Relaxed structures from a DFT study of a free-standing 2.38 nm thick (0001) film of Os (P63/mmc); 11 atomic layers

They can include metastable forms, forms that only their symmetry keeps from distorting, and reference structures, such as a clean host or a free molecule. Many lattices were held, and may come from another functional.

A film (11 Os atoms), relaxed in PBEsol:
11
Lattice="2.7405 0 0 1.3703 2.3734 0 0 0 36.6" pbc="T T F"
Os 1.37 0.791 7.607
Os 2.741 1.582 9.677
Os 1.37 0.791 11.828
Os 2.741 1.582 14.001
Os 1.37 0.791 16.147
Os 2.741 1.582 18.3
Os 1.37 0.791 20.453
Os 2.741 1.582 22.599
Os 1.37 0.791 24.772
Os 2.741 1.582 26.923
Os 1.37 0.791 28.993

A film (11 Os atoms), relaxed in r2SCAN:
11
Lattice="2.7405 0 0 1.3703 2.3734 0 0 0 36.6" pbc="T T F"
Os 1.37 0.791 7.571
Os 2.741 1.582 9.649
Os 1.37 0.791 11.809
Os 2.741 1.582 13.987
Os 1.37 0.791 16.14
Os 2.741 1.582 18.3
Os 1.37 0.791 20.46
Os 2.741 1.582 22.613
Os 1.37 0.791 24.791
Os 2.741 1.582 26.951
Os 1.37 0.791 29.029
